Relaxed structures: Fe2ZnGa

One point defect at a time was put into Fe2ZnGa: Fe vacancy; Zn vacancy. The perfect cell has 32 atoms. Its lattice was held, and the atoms relaxed.

Fe2ZnGa (P4/mmm), spin-polarized, relaxed in r2SCAN (VASP):
{"group": "P4/mmm", "cell": {"a": 3.648, "c": 3.845}, "sites": [["Fe", "2e", 0, 0.5, 0.5], ["Ga", "1c", 0.5, 0.5, 0], ["Zn", "1a", 0, 0, 0]]}

Fe2ZnGa (P4/mmm), spin-polarized, relaxed in PBEsol (VASP):
{"group": "P4/mmm", "cell": {"a": 3.622, "c": 3.708}, "sites": [["Fe", "2e", 0, 0.5, 0.5], ["Ga", "1c", 0.5, 0.5, 0], ["Zn", "1a", 0, 0, 0]]}

A neutral Fe vacancy in Fe2ZnGa (P4/mmm), 32-atom cell, spin-polarized, relaxed in r2SCAN (VASP):
{"group": "Fmmm", "cell": {"a": 7.691, "b": 14.591, "c": 14.591}, "sites": [["Fe", "4a", 0, 0, 0], ["Fe", "8c", 0, 0.25, 0.25], ["Fe", "8h", 0, 0.2491, 0.5], ["Fe", "8i", 0, 0, 0.2507], ["Fe", "16m", 0, 0.1248, 0.1248], ["Fe", "16m", 0, 0.1257, 0.3746], ["Ga", "16k", 0.25, 0.1241, 0.25], ["Ga", "16o", 0.2464, 0.1244, 0.5], ["Zn", "16j", 0.25, 0.25, 0.1249], ["Zn", "16n", 0.245, 0, 0.3768]]}

A neutral Fe vacancy in Fe2ZnGa (P4/mmm), 32-atom cell, spin-polarized, relaxed in PBEsol (VASP):
{"group": "Fmmm", "cell": {"a": 7.415, "b": 14.488, "c": 14.488}, "sites": [["Fe", "4b", 0, 0, 0.5], ["Fe", "8c", 0, 0.25, 0.25], ["Fe", "8h", 0, 0.2491, 0], ["Fe", "8i", 0, 0, 0.2492], ["Fe", "16m", 0, 0.1243, 0.3755], ["Fe", "16m", 0, 0.1267, 0.1265], ["Ga", "16k", 0.25, 0.1235, 0.25], ["Ga", "16o", 0.246, 0.1247, 0], ["Zn", "16j", 0.25, 0.25, 0.125], ["Zn", "16n", 0.2443, 0, 0.123]]}

A neutral Zn vacancy in Fe2ZnGa (P4/mmm), 32-atom cell, spin-polarized, relaxed in r2SCAN (VASP):
{"group": "I4/mmm", "cell": {"a": 10.317, "c": 7.691}, "sites": [["Fe", "16k", 0.1248, 0.3752, 0.25], ["Fe", "16m", 0.1243, 0.1243, 0.253], ["Ga", "8i", 0, 0.2319, 0], ["Ga", "8j", 0, 0.2511, 0.5], ["Zn", "2b", 0, 0, 0.5], ["Zn", "4c", 0, 0.5, 0], ["Zn", "8h", 0.2482, 0.2482, 0]]}

A neutral Zn vacancy in Fe2ZnGa (P4/mmm), 32-atom cell, spin-polarized, relaxed in PBEsol (VASP):
{"group": "I4/mmm", "cell": {"a": 10.244, "c": 7.415}, "sites": [["Fe", "16k", 0.1248, 0.3752, 0.25], ["Fe", "16m", 0.1241, 0.1241, 0.2528], ["Ga", "8i", 0, 0.2329, 0], ["Ga", "8j", 0, 0.2512, 0.5], ["Zn", "2b", 0, 0, 0.5], ["Zn", "4c", 0, 0.5, 0], ["Zn", "8h", 0.2486, 0.2486, 0]]}
